Relaxed structures from a DFT study of N(CH3)2 adsorbed on Co/Si-terminated CoSi(100)

They can include metastable forms and reference structures, such as a clean host or a free molecule. Learned potentials proposed many of the starting structures, and made any amorphous part.

A slab (C2Co48H6NSi48), relaxed in rev-vdW-DF2 with the first 48 atoms held:
105
Lattice="12.4992 0 0 -3.1248 9.3744 0 0 0 25" pbc="T T F"
Co 0 2.219 6
Co 6.25 2.219 6
Co 3.125 5.344 6
Co 9.374 5.344 6
Co 0 8.469 6
Co 6.25 8.469 6
Si 0.983 0 6.055
Si 7.232 0 6.055
Si 4.107 3.125 6.055
Si 10.357 3.125 6.055
Si 0.983 6.25 6.055
Si 7.232 6.25 6.055
Si 4.687 0.58 6.874
Si 10.937 0.58 6.874
Co 2.468 1.562 6.929
Co 8.718 1.562 6.929
Si 1.562 3.704 6.874
Si 7.812 3.704 6.874
Co -0.657 4.687 6.929
Co 5.593 4.687 6.929
Si -1.562 6.829 6.874
Si 4.687 6.829 6.874
Co 2.468 7.812 6.929
Co 8.718 7.812 6.929
Co 4.687 2.468 8.21
Co 10.937 2.468 8.21
Co 1.562 5.593 8.21
Co 7.812 5.593 8.21
Co -1.562 8.718 8.21
Co 4.687 8.718 8.21
Si 0.58 1.562 8.264
Si 6.829 1.562 8.264
Si 3.704 4.687 8.264
Si 9.954 4.687 8.264
Si 0.58 7.812 8.264
Si 6.829 7.812 8.264
Co 5.344 0 9.139
Co 11.594 0 9.139
Si 3.125 0.983 9.084
Si 9.374 0.983 9.084
Co 2.219 3.125 9.139
Co 8.469 3.125 9.139
Si 0 4.107 9.084
Si 6.25 4.107 9.084
Co -0.906 6.25 9.139
Co 5.344 6.25 9.139
Si 3.125 7.232 9.084
Si 9.374 7.232 9.084
Co 0.007 2.218 10.422
Co 6.264 2.216 10.419
Co 3.136 5.335 10.423
Co 9.387 5.347 10.428
Co 0.018 8.472 10.43
Co 6.261 8.463 10.426
Si 0.992 -0.001 10.49
Si 4.104 3.117 10.493
Si 10.354 3.132 10.49
Si 0.984 6.243 10.49
Si 7.233 6.25 10.496
Si 4.108 9.371 10.493
Si 4.707 0.563 11.296
Si 10.934 0.571 11.296
Co 8.732 1.535 11.309
Si 1.569 3.693 11.316
Si 7.817 3.695 11.301
Co -0.645 4.673 11.312
Co 5.605 4.654 11.312
Si -1.553 6.831 11.31
Si 4.694 6.812 11.302
Co 2.487 7.773 11.308
Co 8.74 7.792 11.312
Co 2.491 1.544 11.355
Co 4.72 2.466 12.598
Co 10.973 2.502 12.604
Co 1.601 5.603 12.609
Co 7.859 5.616 12.612
Co 4.738 8.73 12.608
Co -1.505 8.759 12.618
Si 0.577 1.567 12.728
Si 6.856 1.547 12.844
Si 3.713 4.642 12.832
Si 9.985 4.681 12.848
Si 6.862 7.793 12.849
Si 0.615 7.798 12.852
Co 8.464 3.074 13.402
Co -0.918 6.217 13.426
Co 5.331 6.183 13.404
Co 2.239 9.312 13.39
Co 8.463 9.338 13.398
Si 9.475 0.949 13.473
Co 2.144 3.102 13.532
Si 0.063 4.096 13.499
Si 6.347 4.061 13.461
Si 3.223 7.18 13.465
Si 9.471 7.217 13.474
Si 3.249 0.897 13.568
N 2.604 1.767 15.065
H 0.739 0.758 15.258
H 4.498 2.671 15.395
C 1.512 1.22 15.889
C 3.624 2.342 15.97
H 1.053 2.028 16.48
H 3.199 3.209 16.501
H 1.903 0.446 16.574
H 3.943 1.589 16.713

A slab (C2Co48H6NSi48), relaxed in rev-vdW-DF2 with the first 48 atoms held:
105
Lattice="12.4992 0 0 -3.1248 9.3744 0 0 0 25" pbc="T T F"
Co 0 2.219 6
Co 6.25 2.219 6
Co 3.125 5.344 6
Co 9.374 5.344 6
Co 0 8.469 6
Co 6.25 8.469 6
Si 0.983 0 6.055
Si 7.232 0 6.055
Si 4.107 3.125 6.055
Si 10.357 3.125 6.055
Si 0.983 6.25 6.055
Si 7.232 6.25 6.055
Si 4.687 0.58 6.874
Si 10.937 0.58 6.874
Co 2.468 1.562 6.929
Co 8.718 1.562 6.929
Si 1.562 3.704 6.874
Si 7.812 3.704 6.874
Co -0.657 4.687 6.929
Co 5.593 4.687 6.929
Si -1.562 6.829 6.874
Si 4.687 6.829 6.874
Co 2.468 7.812 6.929
Co 8.718 7.812 6.929
Co 4.687 2.468 8.21
Co 10.937 2.468 8.21
Co 1.562 5.593 8.21
Co 7.812 5.593 8.21
Co -1.562 8.718 8.21
Co 4.687 8.718 8.21
Si 0.58 1.562 8.264
Si 6.829 1.562 8.264
Si 3.704 4.687 8.264
Si 9.954 4.687 8.264
Si 0.58 7.812 8.264
Si 6.829 7.812 8.264
Co 5.344 0 9.139
Co 11.594 0 9.139
Si 3.125 0.983 9.084
Si 9.374 0.983 9.084
Co 2.219 3.125 9.139
Co 8.469 3.125 9.139
Si 0 4.107 9.084
Si 6.25 4.107 9.084
Co -0.906 6.25 9.139
Co 5.344 6.25 9.139
Si 3.125 7.232 9.084
Si 9.374 7.232 9.084
Co 0.011 2.213 10.425
Co 6.26 2.216 10.427
Co 3.135 5.342 10.426
Co 9.389 5.345 10.42
Co 0.013 8.467 10.429
Co 6.263 8.468 10.418
Si 0.984 0 10.488
Si 7.235 0 10.502
Si 4.105 3.123 10.494
Si 10.356 3.118 10.483
Si 7.238 6.244 10.484
Si 0.984 6.251 10.496
Si 4.694 0.572 11.306
Si 10.942 0.553 11.338
Co 2.479 1.534 11.314
Co 8.726 1.537 11.314
Si 1.564 3.694 11.302
Si 7.818 3.695 11.298
Co -0.647 4.662 11.303
Co 5.607 4.663 11.306
Si -1.558 6.821 11.307
Si 4.691 6.828 11.301
Co 2.496 7.79 11.314
Co 8.741 7.797 11.314
Co 4.729 2.492 12.613
Co 10.955 2.467 12.583
Co 1.609 5.615 12.611
Co 7.862 5.607 12.601
Co -1.526 8.742 12.613
Co 4.769 8.766 12.638
Si 6.867 7.778 12.747
Si 0.579 1.519 12.831
Si 3.731 4.67 12.847
Si 0.609 7.8 12.837
Si 6.857 1.556 12.859
Si 9.993 4.668 12.854
Co 2.196 3.068 13.403
Co 8.462 3.09 13.404
Co -0.907 6.199 13.402
Co 5.338 6.205 13.399
Co 2.214 9.325 13.413
Si 3.218 0.946 13.473
Si 0.082 4.063 13.456
Si 6.342 4.078 13.467
Si 3.234 7.207 13.471
Si 9.475 7.181 13.504
Co 8.462 9.251 13.528
Si 9.434 0.979 13.596
N 10.383 0.389 15.092
H 6.215 7.923 15.337
H 11.281 2.293 15.366
C 6.729 8.682 15.944
C 10.973 1.427 15.964
H 11.855 1.017 16.481
H 7.558 8.198 16.485
H 10.235 1.755 16.717
H 6.009 9.091 16.674
